Relaxed structures: amorphous Hf59Sc25Lu16 oxide

A learned potential made each cell by melting and quenching, and DFT then relaxed it at 0 K.

A cell of the glass, with its volume free (Hf21Lu5O63Sc9), relaxed in r2SCAN+rVV10:
98
Lattice="10.8637 0 0 0 10.8637 0 0 0 10.8637" pbc="T T T"
O 9.941 0.167 0.059
O 1.319 2.818 0.322
O 10.397 5.185 0.631
O 4.369 3.327 0.726
Hf 2.575 4.243 0.917
O 7.823 5.807 0.86
Hf 3.6 0.138 0.958
Sc 0.428 1.184 1.02
O 6.988 2.796 0.952
Hf 8.806 3.989 0.952
Lu 9.69 7.117 1.088
O 3.046 6.272 1.262
O 3.848 9.113 1.413
O 5.482 7.151 1.867
O 0.479 8.28 2.049
O 10.04 2.717 2.112
O 2.007 0.577 2.297
O 4.48 1.061 2.546
Sc 5.652 2.701 2.482
O 1.482 4.635 2.545
Hf 7.054 6.202 2.635
Sc 1.7 6.721 2.641
O 10.334 0.078 2.802
O 8.489 7.599 3.004
O 8.825 4.736 3.051
Hf 1.081 9.823 3.305
O 6.191 4.466 3.391
Hf 4.5 7.953 3.45
O 3.904 3.435 3.506
Hf 9.323 1.56 3.623
O 7.301 1.866 3.666
O 2.493 8.37 3.662
Hf 10.836 4.298 3.763
Hf 2.998 1.652 3.993
O 0.186 6.422 4.006
O 5.76 9.337 4.105
O 1.045 2.397 4.228
O 3.153 6.16 4.172
O 5.855 6.617 4.447
O 2.456 10.707 4.738
Hf 4.559 4.899 4.768
Hf 9.501 7.572 4.777
Lu 7.694 3.981 4.943
Lu 6.742 0.088 4.984
O 9.619 3.044 4.983
O 0.112 9.151 5.003
O 8.87 0.531 5.302
O 4.833 1.028 5.296
O 8.468 6.019 5.462
Lu 1.75 7.309 5.639
O 0.601 4.652 5.752
O 4.265 8.058 5.756
O 8.361 8.911 5.839
O 2.974 2.711 5.926
Sc 6.499 7.988 5.911
O 5.77 3.596 6
Sc 3.86 10.079 6.013
Hf 0.914 2.702 6.396
Hf 9.994 10.326 6.523
O 10.618 7.178 6.676
O 0.698 0.695 6.84
O 4.253 5.448 6.772
O 5.945 9.883 6.834
Sc 9.836 5.186 6.941
Hf 4.592 2.192 6.985
O 7.972 4.13 7.138
O 2.527 8.986 7.183
O 6.173 6.979 7.534
O 2.168 6.531 7.64
O 10.206 3.152 7.69
O 3.825 0.464 7.783
Hf 4.073 7.466 7.752
Sc 6.132 4.955 7.861
O 8.97 0.484 8.08
O 1.784 3.204 8.175
O 10.787 9.409 8.237
O 6.396 1.582 8.301
Hf 8.428 2.561 8.434
Sc 2.988 4.78 8.385
Lu 1.879 10.553 8.523
O 4.602 3.502 8.61
Hf 0.49 7.401 8.707
O 10.485 5.604 8.759
Hf 5.751 10.447 8.819
O 4.513 8.894 9.252
O 7.074 3.91 9.418
O 4.345 6.225 9.398
Sc 0.342 3.858 9.615
Hf 9.219 9.909 9.609
O 7.275 9.743 9.771
O 2.038 8.032 9.906
O 1.987 5.039 10.075
O 9.836 8.004 10.075
Hf 5.689 2.69 10.216
O 9.408 2.905 10.162
O 5.034 0.727 10.46
O 2.043 0.233 10.576
Hf 3.755 7.598 10.82

A cell of the glass, with its volume free (Hf21Lu6O63Sc8), relaxed in r2SCAN+rVV10:
98
Lattice="10.7337 0 0 0 10.7337 0 0 0 10.7337" pbc="T T T"
O 10.449 3.522 0.017
O 9.356 9.44 0.109
O 5.383 2.479 0.233
Sc 0.744 5.306 0.255
O 1.753 1.16 0.435
Hf 8.02 5.901 0.353
O 9.863 6.876 0.437
O 6.519 9.356 0.482
Hf 6.013 0.568 0.681
O 7.5 4.014 1.085
O 4.282 0.177 1.305
O 4.829 5.268 1.542
Hf 9.273 3.172 1.759
O 1.791 6.23 1.762
Sc 9.944 8.632 1.817
O 3.569 3.031 1.92
O 9.608 1.198 2.01
O 4.27 8.055 2.027
O 7.566 6.631 2.085
Hf 0.87 0.898 2.175
O 10.038 5.031 2.166
O 6.729 1.553 2.291
Hf 5.603 3.383 2.275
O 0.819 9.643 2.348
Lu 6.432 8.366 2.37
Hf 3.612 6.371 2.705
O 8.405 9.522 3.012
Lu 3.623 9.873 3.044
O 0.799 2.863 3.069
O 2.438 0.886 3.424
Hf 0.59 5.971 3.449
O 9.874 7.366 3.555
O 8.85 3.243 3.744
O 6.531 4.544 3.719
Hf 2.792 2.815 3.814
Lu 8.228 0.953 3.854
Sc 8.182 5.515 4.041
O 5.566 9.493 3.977
O 4.782 2.896 4.116
O 2.491 4.98 4.088
O 2.07 7.475 4.112
O 4.598 6.736 4.505
O 7.227 7.397 4.74
Hf 8.725 8.679 4.791
O 10.038 1.014 5.128
O 10.503 5.225 5.13
Lu 10.619 3.017 5.161
O 6.959 1.857 5.289
O 3.289 9.933 5.28
Hf 6.132 3.651 5.565
Hf 5.455 8.288 5.633
Hf 1.643 8.784 5.608
O 10.457 9.14 5.622
O 2.125 2.661 5.754
Hf 3.108 6.012 5.823
O 7.863 10.191 5.769
O 7.601 5.04 6.048
O 4.501 4.581 6.332
O 1.343 7.133 6.669
O 3.658 7.803 6.68
O 4.67 1.715 6.768
Sc 10.097 0.02 6.87
Hf 6.728 0.868 6.995
O 5.434 9.922 7.008
Hf 3.544 0.068 7.134
O 1.49 10.215 7.212
Sc 0.208 5.532 7.253
Hf 3.292 3.215 7.434
O 10.523 3.519 7.357
O 2.247 4.952 7.371
O 6.274 7.454 7.371
O 9.338 6.791 7.545
O 6.68 2.993 7.631
O 8.616 1.262 7.732
Hf 7.553 6.013 7.861
O 9.135 9.448 8.198
O 2.708 1.597 8.579
Lu 2.406 7.729 8.619
O 3.537 9.732 8.882
Hf 9.691 2.811 8.993
O 4.459 3.678 9.072
Lu 5.637 8.737 9.11
O 6.532 0.218 9.192
O 10.521 0.909 9.179
O 8.472 4.518 9.157
O 0.648 6.305 9.172
Hf 9.894 7.884 9.338
Sc 1.61 0.035 9.476
Hf 8.621 0.044 9.598
Hf 6.58 3.369 9.555
O 7.814 7.325 9.609
O 0.928 8.892 9.61
O 4.149 7.19 9.652
O 6.295 5.366 9.765
O 8.143 2.006 10.259
Sc 4.275 5.377 10.276
O 2.46 4.398 10.491
Sc 3.221 2.563 10.712

A cell of the glass, with its volume free (Hf21Lu6O66Sc10), relaxed in r2SCAN+rVV10:
103
Lattice="10.9578 0 0 0 10.9578 0 0 0 10.9578" pbc="T T T"
O 9.012 2.84 0.101
O 10.807 6.419 0.12
O 3.489 10.254 0.526
Hf 4.853 0.774 0.586
O 10.639 9.796 0.601
Hf 1.41 10.909 0.6
Hf 9.39 0.989 0.75
O 6.113 2.699 0.818
O 0.85 4.052 0.786
Hf 7.868 4.342 0.814
O 2.763 6.87 0.807
Hf 9.631 8.033 0.811
Sc 4.121 8.277 0.791
O 6.358 10.488 0.977
O 3.606 4.303 1.05
O 8.634 6.115 1.57
O 0.331 1.51 1.705
O 5.232 6.879 1.768
Lu 2.18 2.817 1.974
O 4.059 1.646 2.173
Lu 10.736 5.416 2.192
O 0.047 7.645 2.383
O 8.356 8.616 2.36
O 9.181 3.752 2.549
Hf 3.616 5.863 2.535
O 9.118 0.346 2.61
O 6.732 4.655 2.56
Sc 7.039 7.048 2.59
O 1.598 10.443 2.564
Hf 5.609 2.923 2.859
O 3.139 8.009 2.916
Hf 7.387 10.286 2.98
O 1.768 4.965 3.132
O 6.55 1.201 3.308
O 5.92 8.89 3.332
Hf 1.288 8.694 3.472
Sc 0.102 0.783 3.607
O 4.107 3.977 3.742
Hf 8.295 4.512 4.165
O 9.909 5.75 4.205
O 1.836 1.924 4.308
O 4.321 6.416 4.429
Hf 4.474 8.369 4.511
O 0.101 9.963 4.569
O 7.178 6.278 4.702
O 6.543 3.358 4.757
Lu 2.178 3.94 5.011
O 7.813 10.372 4.98
O 2.921 9.532 5.107
O 9.829 1.215 5.244
O 1.208 7.574 5.233
Sc 7.217 1.402 5.319
Lu 3.391 0.677 5.647
Lu 5.321 4.984 5.598
O 8.872 3.817 5.946
Hf 10.614 6.416 5.925
O 9.223 8.152 5.908
Hf 9.632 10.165 5.942
O 5.454 0.782 5.953
O 5.624 8.346 6.183
O 0.827 4.853 6.32
O 3.512 4.619 6.502
Hf 7.455 7.412 6.5
Hf 1.877 8.7 6.861
Sc 9.977 2.091 7.058
O 7.515 2.118 7.195
O 9.091 6.079 7.347
O 0.233 9.692 7.307
O 3.601 1.909 7.352
O 6.534 5.773 7.433
O 3.156 10.301 7.513
O 3.315 7.53 7.613
O 9.343 0.233 7.704
Sc 2.35 5.608 7.748
O 0.693 7.11 7.732
Hf 7.908 4.112 7.813
Sc 5.631 1.555 7.949
Sc 4.834 8.953 8.033
O 0.914 1.871 8.057
O 7.102 8.292 8.309
O 9.622 3.442 8.492
O 6.129 3.492 8.736
Hf 2.536 0.998 8.805
O 5.693 10.65 8.881
O 0.885 4.971 9.149
Hf 10.27 6.32 9.103
Hf 10.411 10.177 9.183
O 3.478 4.944 9.381
Hf 6.7 6.708 9.643
O 9.835 8.253 9.56
O 1.531 10.234 9.571
O 8.379 5.405 9.744
O 4.446 1.773 9.806
O 5.092 8.059 9.936
Lu 0.132 3.009 9.959
Sc 6.989 9.669 10.071
O 10.781 0.934 10.266
Hf 4.842 3.802 10.268
O 8.577 10.723 10.305
O 2.187 1.746 10.788
Sc 2.039 5.364 10.798
O 6.135 5.208 10.87
O 7.606 7.884 10.94

A cell of the glass, with its volume free (Hf21Lu6O63Sc8), relaxed in r2SCAN+rVV10:
98
Lattice="10.9259 0 0 0 10.9259 0 0 0 10.9259" pbc="T T T"
O 8.346 9.933 0.336
O 5.312 10.341 0.32
O 1.776 2.893 0.405
Hf 2.644 8.761 0.368
O 10.696 0.538 0.503
O 7.99 7.093 0.64
O 0.575 8.787 0.604
Sc 6.267 8.556 0.713
O 4.326 7.619 0.966
Hf 9.376 5.487 1.176
O 2.722 5.029 1.766
O 7.452 1.241 1.855
Lu 9.285 0.325 2.084
O 10.085 7.053 2.245
Hf 2.634 2.964 2.303
O 2.52 8.948 2.418
O 4.461 2.558 2.49
O 10.186 4.317 2.617
O 7.834 5.542 2.708
O 6.665 8.61 2.654
Sc 0.444 8.469 2.828
Lu 3.558 6.83 2.916
O 1.771 1.227 3.017
Hf 8.273 7.464 3.132
Lu 5.969 1.389 3.331
O 9.295 9.392 3.276
O 1.528 6.878 3.549
O 4.636 10.553 3.619
O 9.84 1.24 3.919
O 1.709 3.677 3.911
Hf 2.627 10.426 3.934
Hf 0.447 5.301 4.103
Lu 8.468 4.18 4.289
O 0.639 9.879 4.306
O 4.839 7.519 4.501
Hf 5.882 9.223 4.46
O 6.926 2.773 4.563
Hf 0.696 2.003 4.737
O 9.582 6.273 4.678
O 7.213 10.82 4.748
O 7.485 7.836 5.039
Hf 9.291 10.572 5.147
O 10.402 3.67 5.299
O 4.536 5.099 5.361
O 2.249 0.792 5.483
O 2.821 9.151 5.533
O 4.879 1.54 5.938
O 7.234 5.105 5.86
Sc 5.798 3.586 5.973
O 1.208 5.531 5.975
Sc 5.909 6.576 6.066
O 10.743 0.754 6.233
O 9.929 8.926 6.259
Hf 9.02 7.169 6.404
O 1.728 3.007 6.453
O 5.511 9.558 6.493
Lu 1.031 9.848 6.644
Sc 3.05 5.226 6.669
Hf 6.432 0.497 6.856
O 8.387 0.237 6.969
Hf 3.18 1.748 7.033
Sc 3.711 8.768 7.229
Hf 0.187 4.079 7.295
O 4.095 3.629 7.394
O 4.243 6.774 7.522
O 7.452 7.201 7.594
O 6.525 2.588 7.695
O 9.298 3.229 7.667
O 10.095 5.937 7.67
O 3.019 10.732 7.803
O 1.507 8.14 7.896
Sc 9.839 1.243 8.014
O 1.541 5.06 8.614
O 0.579 2.386 8.714
O 5.991 0.157 8.765
O 6.428 4.998 8.949
O 0.085 10.656 8.926
Hf 0.518 6.849 8.985
Hf 7.9 3.35 9.092
O 3.582 1.869 9.224
Hf 4.965 3.499 9.223
O 9.653 7.868 9.395
O 3.779 8.843 9.435
Hf 7.761 6.599 9.518
O 8.657 1.557 9.635
Sc 4.372 6.832 9.637
Hf 4.189 10.827 9.594
O 6.137 7.659 9.853
O 3.902 4.886 10.126
Hf 1.172 1.266 10.247
O 8.642 4.822 10.277
O 2.267 6.974 10.331
O 6.325 2.691 10.396
Hf 10.088 9.594 10.378
Lu 7.023 0.708 10.757
Hf 1.974 4.912 10.824
O 2.511 10.765 10.83
O 0.126 5.684 10.865

A cell of the glass, with its volume free (Hf21Lu5O63Sc9), relaxed in r2SCAN+rVV10:
98
Lattice="10.8149 0 0 0 10.8149 0 0 0 10.8149" pbc="T T T"
O 5 4.381 0.136
Lu 4.649 9.932 0.11
Hf 4.259 6.477 0.227
O 2.59 3.553 0.321
Hf 10.073 10.093 0.37
O 0.028 3.308 0.459
O 2.835 0.776 0.616
Sc 4.294 2.368 0.824
O 8.354 3.567 0.822
Lu 7.602 7.691 0.752
O 0.193 0.995 1.063
Sc 6.651 4.499 1.392
Hf 1.297 4.652 1.45
O 2.711 6.193 1.382
O 5.925 6.518 1.436
Sc 1.751 8.084 1.419
O 8.546 0.989 1.53
O 6.169 2.531 1.629
O 8.795 9.205 1.749
O 5.931 9.554 1.886
Hf 9.822 2.549 2.202
O 2.96 9.538 2.236
O 0.37 9.624 2.182
Hf 1.731 0.404 2.293
O 1.386 2.511 2.555
Sc 7.495 10.52 2.649
O 4.024 2.008 2.808
O 10.441 4.489 2.772
O 0.484 7.17 2.936
O 8.219 7.077 2.957
O 8.075 2.958 3.437
O 6.081 4.632 3.391
O 2.114 4.761 3.549
Hf 9.735 8.483 3.451
Lu 4.531 9.841 3.602
Hf 5.939 2.527 3.681
Sc 6.434 6.583 3.666
O 6.115 0.496 3.862
O 10.127 1.582 4.077
Hf 2.691 2.902 4.138
O 4.95 7.849 4.24
O 2.235 0.658 4.283
Hf 0.42 5.648 4.251
O 8.094 9.663 4.423
O 10.726 9.672 4.86
O 4.512 3.146 5.043
Hf 8.722 2.843 5.302
O 9.912 7.212 5.285
Hf 0.6 0.753 5.464
O 9.964 4.545 5.498
O 6.989 1.907 5.642
O 6.83 6.428 5.722
O 4.939 10.019 5.736
O 1.538 2.67 5.808
Hf 6.844 10.623 5.861
O 1.371 5.632 6.059
Hf 5.055 7.954 6.247
Lu 5.664 4.365 6.369
O 4.272 6.008 6.456
Hf 8.697 5.997 6.526
O 10.014 1.961 6.623
O 7.797 4.191 6.592
Hf 10.387 8.82 6.676
O 6.733 8.746 6.963
Hf 0.528 3.917 7.139
O 0.96 10.334 7.065
O 3.306 8.284 7.258
O 9.076 10.268 7.283
Hf 2.599 6.399 7.48
O 8.943 7.652 7.76
O 6.666 0.299 7.887
O 0.807 7.691 7.996
O 5.133 3.272 8.056
O 9.971 5.265 8.14
O 2.039 4.551 8.235
Sc 4.873 1.201 8.464
Hf 9.632 1.164 8.481
Hf 7.596 9.363 8.681
O 0.228 2.717 8.788
Lu 2.076 9.46 8.79
O 3.941 10.355 8.936
O 3.045 2.066 9.134
O 8.468 2.62 9.217
Sc 3.714 3.983 9.225
O 3.82 6.073 9.159
O 0.36 0.23 9.528
Hf 10.231 7.04 9.537
O 8.491 0.139 9.908
O 6.281 8.656 10.036
Sc 9.48 4.223 10.06
O 9.024 8.603 10.063
Hf 1.398 1.98 10.333
O 5.526 1.173 10.41
O 8.537 6.068 10.406
O 0.634 8.603 10.577
O 3.319 8.262 10.731
Sc 7.472 1.802 10.809
O 0.379 5.796 10.779

A cell of the glass, with its volume free (Hf21Lu6O66Sc10), relaxed in r2SCAN+rVV10:
103
Lattice="10.9343 0 0 0 10.9343 0 0 0 10.9343" pbc="T T T"
O 4.833 8.269 0.056
Hf 4.169 1.19 0.173
O 7.112 5.865 0.221
O 9.053 2.996 0.481
Hf 2.488 4.016 0.48
O 10.002 8.054 0.451
Hf 7.417 1.932 0.754
O 9.63 5.537 0.822
Hf 3.281 7.033 0.875
O 0.666 3.326 0.992
O 1.564 5.876 0.99
Lu 9.181 9.98 1.02
Hf 1.548 10.398 1.203
O 4.171 3.072 1.263
O 5.845 0.559 1.398
O 1.737 8.364 1.543
O 2.7 1.094 1.6
O 6.546 3.714 1.588
Hf 5.918 8.868 1.769
Hf 10.913 6.955 1.926
Hf 7.9 5.346 2.062
O 8.417 1.084 2.248
Sc 10.154 2.486 2.201
O 4.09 5.474 2.311
O 0.102 0.622 2.354
O 4.113 8.004 2.48
O 6.758 7.194 2.562
O 7.701 9.588 2.583
O 10.317 8.831 2.886
Hf 4.892 3.774 2.989
O 8.814 3.769 3.081
O 9.303 6.419 3.13
O 1.956 10.308 3.304
Sc 6.803 0.307 3.394
Sc 1.979 1.459 3.511
O 5.408 9.787 3.624
O 1.282 6.661 3.747
Sc 2.322 8.386 3.676
O 6.127 2.237 3.942
O 0.474 2.896 3.85
O 6.545 4.944 3.877
Lu 5.092 6.709 3.998
Lu 8.377 8.058 4.025
Sc 10.833 10.337 4.021
O 3.627 2.506 4.088
Hf 7.697 3.438 4.676
O 8.733 1.6 4.912
O 4.09 5.064 5.086
O 3.678 7.963 5.142
O 0.925 0.861 5.316
O 1.007 9.088 5.345
O 9.25 9.784 5.278
O 6.403 7.929 5.429
Lu 1.913 5.564 5.516
O 3.684 0.133 5.635
O 6.352 0.155 5.627
Hf 4.845 1.771 5.568
Hf 10.606 2.53 5.662
Hf 4.928 9.371 5.859
O 9.101 3.981 5.984
O 8.976 7.198 6.058
Hf 8.298 0.269 6.437
O 6.359 3.205 6.383
O 0.836 3.881 6.561
Sc 10.488 8.479 6.56
Hf 1.915 10.454 6.627
O 3.871 2.757 7.005
Sc 4.647 4.6 6.999
O 0.625 6.729 7.013
O 9.899 1.214 7.221
Sc 7.396 7.9 7.227
Lu 9.577 5.535 7.39
O 3.356 9.299 7.437
O 2.91 5.426 7.584
O 8.417 9.592 7.827
O 0.373 9.708 7.858
O 7.211 1.052 8
O 5.792 9.007 7.963
O 1.75 0.859 8.097
Lu 2.071 2.971 8.242
Hf 7.11 3.067 8.359
O 8.048 6.644 8.487
O 5.861 4.648 8.601
O 8.814 3.931 8.823
Hf 1.569 6.344 8.821
Hf 10.872 0.524 8.952
O 0.126 2.432 9.33
O 10.5 6.015 9.334
Hf 7.081 10.304 9.308
Hf 4.002 9.214 9.371
O 1.483 4.519 9.664
O 5.201 10.887 9.715
O 2.573 7.742 9.792
O 3.176 2.561 10.027
O 6.194 2.574 10.118
Hf 10.369 4.085 10.329
O 8.324 0.513 10.413
Sc 8.667 6.946 10.377
O 3.844 5.425 10.628
O 2.941 10.448 10.612
Sc 5.648 4.583 10.686
O 7.464 8.95 10.821
O 0.068 10.641 10.776
